Relaxed structures: Fm-3m PaN(100) on Pm-3m Ba3SnO(100)

5 cells of PaN(100) on 2 of Ba3SnO(100), with [031] along [011]; the film is strained by −1.5% and −1.5% in the plane and +1.4% along its normal. The learned potential PET-MAD placed the film on the substrate, for up to three pairs of terminations. DFT then relaxed up to 6 Å on each side of the interface, with the rest of the substrate held and the rest of the film rigid, and the same atoms of each slab alone.

The interface (18 Ba, 25 N, 6 O, 25 Pa and 6 Sn atoms), relaxed in r2SCAN+rVV10:
80
Lattice="5.4378 5.4378 0 -5.4378 5.4378 0 0 0 40.32" pbc="T T F"
Ba -0.009 2.716 6.848
Ba -2.723 5.43 6.842
Ba 2.715 5.43 6.842
Ba -0.009 8.153 6.848
O 2.716 2.717 7.021
O 2.716 8.155 7.021
Sn -0.005 5.436 9.387
Sn 5.433 5.436 9.387
Ba -2.724 8.15 9.576
Ba 2.713 8.15 9.576
O -2.719 2.719 12.303
Ba 0 2.719 12.303
O 2.719 2.719 12.303
Ba -2.719 5.438 12.303
Ba 2.719 5.438 12.303
Ba 0 8.157 12.303
Sn 0 0 15.022
Ba -2.719 2.719 15.022
Ba 2.719 2.719 15.022
Sn 0 5.438 15.022
Ba 0.003 8.124 17.568
Ba 2.759 5.446 17.743
Ba -2.755 5.444 17.831
O -2.683 8.168 17.77
O 2.69 8.16 17.761
Ba 0.003 2.765 17.907
Sn -0.026 0.035 20.328
Sn 0.032 5.426 20.356
Ba 2.425 8.064 20.46
Ba -2.409 8.277 20.459
Pa 2.757 5.526 23.391
Pa -0.484 6.598 23.425
N 1.74 7.762 23.355
N -1.678 8.726 23.364
Pa 0.547 9.903 23.416
Pa 1.605 2.204 23.514
Pa -1.543 3.435 23.496
N -2.691 5.535 23.488
N -0.591 1.23 23.588
N 0.657 4.404 23.61
N 1.668 2.284 25.913
N -1.607 3.349 25.908
N 2.749 5.536 25.862
N -0.515 6.632 25.922
Pa 1.656 7.714 25.917
Pa -1.593 8.796 25.922
N 0.578 9.878 25.923
Pa -0.523 1.174 25.973
Pa 0.583 4.459 25.978
Pa -2.689 5.534 25.955
N -0.513 1.187 28.407
Pa 1.662 2.274 28.407
Pa -1.601 3.362 28.407
N 0.574 4.449 28.407
N -2.688 5.537 28.407
Pa 2.749 5.537 28.407
Pa -0.513 6.624 28.407
N 1.662 7.712 28.407
N -1.601 8.8 28.407
Pa 0.574 9.887 28.407
Pa -0.516 1.185 30.885
Pa 0.572 4.448 30.885
Pa -2.691 5.535 30.885
Pa 1.659 7.711 30.885
Pa -1.603 8.798 30.885
N 1.651 2.277 30.979
N -1.612 3.365 30.979
N 2.738 5.54 30.979
N -0.524 6.627 30.979
N 0.563 9.89 30.979
Pa 1.652 2.276 33.301
Pa -1.611 3.364 33.301
Pa 2.739 5.539 33.301
Pa -0.523 6.627 33.301
Pa 0.564 9.889 33.301
N -0.541 1.193 33.374
N 0.546 4.456 33.374
N -2.716 5.543 33.374
N 1.634 7.718 33.374
N -1.629 8.806 33.374

The strained slab of Fm-3m PaN(100) alone (25 N and 25 Pa atoms), relaxed in r2SCAN+rVV10:
50
Lattice="5.4378 5.4378 0 -5.4378 5.4378 0 0 0 23.04" pbc="T T F"
N -0.486 1.206 6.522
N 0.602 4.469 6.522
N -2.661 5.557 6.522
N 1.689 7.731 6.522
N -1.573 8.819 6.522
Pa 1.69 2.294 6.622
Pa -1.573 3.381 6.622
Pa 2.777 5.556 6.622
Pa -0.485 6.644 6.622
Pa 0.603 9.907 6.622
N 1.691 2.293 9.028
N -1.572 3.381 9.028
N 2.779 5.556 9.028
N -0.484 6.644 9.028
N 0.603 9.906 9.028
Pa -0.484 1.206 9.062
Pa 0.603 4.468 9.062
Pa -2.659 5.556 9.062
Pa 1.691 7.731 9.062
Pa -1.572 8.819 9.062
N -0.485 1.206 11.518
Pa 1.69 2.293 11.518
Pa -1.572 3.381 11.518
N 0.603 4.468 11.518
N -2.66 5.556 11.518
Pa 2.778 5.556 11.518
Pa -0.485 6.643 11.518
N 1.69 7.731 11.518
N -1.572 8.819 11.518
Pa 0.603 9.906 11.518
Pa -0.487 1.204 13.996
Pa 0.6 4.467 13.996
Pa -2.662 5.554 13.996
Pa 1.688 7.73 13.996
Pa -1.575 8.817 13.996
N 1.679 2.296 14.09
N -1.583 3.384 14.09
N 2.767 5.559 14.09
N -0.496 6.646 14.09
N 0.592 9.909 14.09
Pa 1.68 2.296 16.412
Pa -1.582 3.383 16.412
Pa 2.768 5.558 16.412
Pa -0.495 6.646 16.412
Pa 0.593 9.908 16.412
N -0.513 1.212 16.485
N 0.575 4.475 16.485
N -2.688 5.562 16.485
N 1.662 7.737 16.485
N -1.6 8.825 16.485

The interface (18 Ba, 25 N, 6 O, 25 Pa and 6 Sn atoms), relaxed in r2SCAN+rVV10:
80
Lattice="5.4378 5.4378 0 -5.4378 5.4378 0 0 0 40.32" pbc="T T F"
Ba 2.71 2.722 6.526
Ba 2.71 8.16 6.526
Sn -0.01 0.01 7
Sn -0.01 5.447 7
O 2.702 2.726 9.266
O 2.702 8.164 9.266
Ba -0.002 2.728 9.419
Ba -2.727 5.444 9.419
Ba 2.711 5.444 9.419
Ba -0.002 8.166 9.419
Sn 0 0 12.123
Ba -2.719 2.719 12.123
Ba 2.719 2.719 12.123
Sn 0 5.438 12.123
O -2.719 2.719 14.842
Ba 0 2.719 14.842
O 2.719 2.719 14.842
Ba -2.719 5.438 14.842
Ba 2.719 5.438 14.842
Ba 0 8.157 14.842
Ba -2.685 8.021 17.408
Ba -2.714 2.799 17.472
Sn -0.004 5.443 17.569
Sn -5.414 5.454 17.62
Ba 2.537 4.881 20.131
Ba -0.673 2.402 20.676
Ba -2.65 6.33 20.722
Ba 0.803 8.573 20.757
O 1.545 3.084 21.556
O 2.507 6.843 21.559
N -0.728 2.203 23.692
Pa 1.466 3.267 23.697
N -2.892 6.508 23.712
Pa 2.508 6.579 23.702
N 1.384 8.737 23.722
Pa -1.828 4.367 23.84
N 3.617 4.398 23.766
Pa -5.111 5.445 23.817
N 0.341 5.441 23.793
Pa -0.755 7.622 23.869
Pa -0.736 2.196 26.257
N 1.438 3.29 26.253
N -1.818 4.372 26.254
Pa 3.605 4.381 26.271
N -5.087 5.462 26.253
Pa 0.363 5.453 26.274
N 2.527 6.542 26.254
Pa -2.919 6.554 26.271
N -0.733 7.634 26.269
Pa 1.442 8.716 26.271
N -0.736 2.199 28.731
Pa 1.44 3.287 28.731
Pa -1.823 4.374 28.731
N 3.615 4.374 28.731
Pa -5.086 5.462 28.731
N 0.352 5.462 28.731
N -2.911 6.549 28.731
Pa 2.527 6.549 28.731
Pa -0.736 7.637 28.731
N 1.44 8.724 28.731
Pa -0.738 2.198 31.209
Pa 3.612 4.373 31.209
Pa 0.349 5.46 31.209
Pa -2.913 6.548 31.209
Pa 1.437 8.723 31.209
N 1.429 3.289 31.303
N -1.834 4.377 31.303
N -5.097 5.465 31.303
N 2.516 6.552 31.303
N -0.747 7.64 31.303
Pa 1.429 3.289 33.625
Pa -1.833 4.376 33.625
Pa -5.096 5.464 33.625
Pa 2.517 6.551 33.625
Pa -0.746 7.639 33.625
N -0.764 2.205 33.698
N 3.587 4.38 33.698
N 0.324 5.468 33.698
N -2.939 6.556 33.698
N 1.411 8.731 33.698
